Relaxed structures: R3m CsGeI3(11-20) on Fd-3m C(110)

1 cell of CsGeI3(11-20) on 6 of C(110), with [1-10-1] along [1-1-1]; the film is strained by +4.5% and +1.5% in the plane and −1.4% along its normal. The learned potential PET-MAD placed the film on the substrate, for up to three pairs of terminations. DFT then relaxed up to 6 Å on each side of the interface, with the rest of the substrate held and the rest of the film rigid, and the same atoms of each slab alone.

The interface (132 C, 6 Cs, 6 Ge, 12 H and 18 I atoms), relaxed in r2SCAN+rVV10:
174
Lattice="5.0329 3.5588 0 -5.0329 7.1176 0 0 0 51.84" pbc="T T F"
H -0.001 1.197 6.605
H -1.259 3.25 6.605
H 1.258 3.25 6.605
H 3.774 3.25 6.605
H -2.518 4.755 6.605
H -0.001 4.755 6.605
H 2.515 4.755 6.605
H -3.775 6.809 6.605
H -1.259 6.809 6.605
H 1.258 6.809 6.605
H -2.518 8.314 6.605
H -0.001 8.314 6.605
C 0 1.797 7.516
C 2.516 1.797 7.516
C -1.258 2.65 7.517
C 1.258 2.65 7.517
C -2.517 5.356 7.516
C 0 5.356 7.516
C 2.516 5.356 7.516
C -3.775 6.209 7.517
C -1.258 6.209 7.517
C 1.258 6.209 7.517
C 0 8.915 7.516
C -1.258 9.768 7.517
C 0 0.886 8.745
C -1.259 3.561 8.745
C 1.258 3.561 8.745
C 3.774 3.561 8.745
C -2.517 4.444 8.745
C 0 4.444 8.745
C 2.516 4.444 8.745
C -3.775 7.12 8.745
C -1.259 7.12 8.745
C 1.258 7.12 8.745
C -2.517 8.003 8.745
C 0 8.003 8.745
C 0 1.778 10.001
C -1.259 2.669 10.001
C 1.258 2.669 10.001
C 3.774 2.669 10.001
C -2.516 5.337 10.001
C 0 5.337 10.001
C 2.517 5.337 10.001
C -3.775 6.227 10.001
C -1.259 6.228 10.001
C 1.258 6.228 10.001
C -2.516 8.896 10.001
C 0 8.896 10.001
C 0 0.89 11.255
C -1.258 3.559 11.255
C 1.258 3.559 11.255
C 3.775 3.559 11.255
C -2.517 4.449 11.255
C 0 4.449 11.255
C 2.517 4.448 11.255
C -3.775 7.118 11.255
C -1.258 7.118 11.255
C 1.258 7.118 11.255
C -2.517 8.007 11.255
C 0 8.007 11.255
C 0 1.779 12.514
C 2.516 1.779 12.514
C -1.258 2.669 12.514
C 1.258 2.669 12.514
C 3.775 2.669 12.514
C -2.517 5.338 12.514
C 0 5.338 12.514
C 2.517 5.338 12.514
C -3.775 6.228 12.514
C -1.258 6.228 12.514
C 1.258 6.228 12.514
C 0 8.897 12.514
C 0 0.89 13.772
C -1.258 3.559 13.772
C 1.258 3.559 13.772
C 3.775 3.559 13.772
C -2.517 4.449 13.772
C 0 4.449 13.772
C 2.517 4.448 13.772
C -3.775 7.118 13.772
C -1.258 7.118 13.772
C 1.258 7.118 13.772
C -2.517 8.007 13.772
C 0 8.007 13.772
C 0 1.779 15.03
C 2.516 1.779 15.03
C -1.258 2.669 15.03
C 1.258 2.669 15.03
C 3.775 2.669 15.03
C -2.517 5.338 15.03
C 0 5.338 15.03
C 2.517 5.338 15.03
C -3.775 6.228 15.03
C -1.258 6.228 15.03
C 1.258 6.228 15.03
C 0 8.897 15.03
C 0 0.89 16.288
C -1.258 3.559 16.288
C 1.258 3.559 16.288
C 3.775 3.559 16.288
C -2.517 4.449 16.288
C 0 4.449 16.288
C 2.517 4.448 16.288
C -3.775 7.118 16.288
C -1.258 7.118 16.288
C 1.258 7.118 16.288
C -2.517 8.007 16.288
C 0 8.007 16.288
C 0.001 1.783 17.532
C 2.511 1.778 17.547
C -1.264 2.67 17.544
C 1.255 2.664 17.543
C 2.516 5.335 17.544
C -1.258 6.225 17.549
C 0 8.9 17.531
C -1.26 9.78 17.53
C -2.514 5.344 17.563
C 0.005 5.342 17.551
C -3.772 6.226 17.55
C 1.266 6.23 17.555
C -0.003 0.872 18.754
C 1.254 3.568 18.844
C 3.783 3.564 18.76
C 0.002 4.429 18.846
C 2.522 4.394 18.813
C -3.786 7.116 18.816
C -1.264 7.129 18.813
C -0.005 7.995 18.811
C -1.258 3.596 18.858
C -2.509 4.484 18.868
C 1.266 7.18 18.86
C -2.52 7.98 18.85
C -1.28 2.523 19.884
C 1.26 2.54 19.934
C 0.052 5.431 19.944
C 2.535 5.395 19.916
C 1.276 6.098 19.902
C -0.037 8.979 19.904
C -0.014 1.761 20.011
C 2.502 1.918 19.954
C 3.796 2.698 19.999
C -1.219 6.226 20.026
C -2.516 5.431 20.131
C -3.845 6.222 20.11
Ge -0.11 0.258 21.452
I -0.893 7.489 21.875
I -2.266 4.351 22.109
Cs 1.569 3.253 23.431
I -1.901 2.951 25.076
I -4.13 6.632 25.163
Ge -0.162 1.093 27.206
I 1.916 2.915 27.204
Cs -0.498 6.508 27.203
I -4.318 6.52 29.225
I -1.812 2.963 29.288
Cs 2.018 2.949 31.312
Ge -2.678 4.652 31.315
I -0.601 6.474 31.313
I -1.802 2.961 33.335
I -4.329 6.522 33.398
Ge -0.162 1.093 35.424
I 1.916 2.915 35.422
Cs -0.498 6.508 35.421
I -4.318 6.52 37.444
I -1.812 2.963 37.507
Cs 2.018 2.949 39.531
Ge -2.678 4.652 39.534
I -0.601 6.474 39.532
I -4.438 6.71 41.464
I -1.819 3.139 41.705
Cs -0.472 6.692 43.365
I 1.999 2.752 43.733
Ge 0.038 0.809 43.858
I -3.752 6.08 45.417

The strained slab of R3m CsGeI3(11-20) alone (6 Cs, 6 Ge and 18 I atoms), relaxed in r2SCAN+rVV10:
30
Lattice="5.0329 3.5588 0 -5.0329 7.1176 0 0 0 38.4" pbc="T T F"
I 2.332 7.278 7.174
Ge 1.099 9.1 8.747
I -1.948 7.458 8.883
Cs 0.582 4.313 9.209
I 4.279 4.31 10.884
I 1.658 7.87 11.121
I 0.466 4.078 13.04
Ge 3.422 5.814 13.041
Cs -1.948 7.671 13.039
I 4.298 4.124 15.061
I 1.771 7.685 15.124
Cs 0.569 4.112 17.148
I -2.05 7.637 17.149
Ge 0.906 9.373 17.151
I 4.288 4.126 19.234
I 1.782 7.683 19.171
I 0.466 4.078 21.258
Ge 3.422 5.814 21.26
Cs -1.948 7.671 21.257
I 4.298 4.124 23.28
I 1.771 7.685 23.343
Cs 0.569 4.112 25.367
I -2.05 7.637 25.368
Ge 0.906 9.373 25.37
I 4.179 4.314 27.3
I 1.765 7.861 27.541
Cs -1.922 7.855 29.201
I 0.549 3.914 29.569
Ge 3.621 5.53 29.694
I 4.865 3.684 31.253
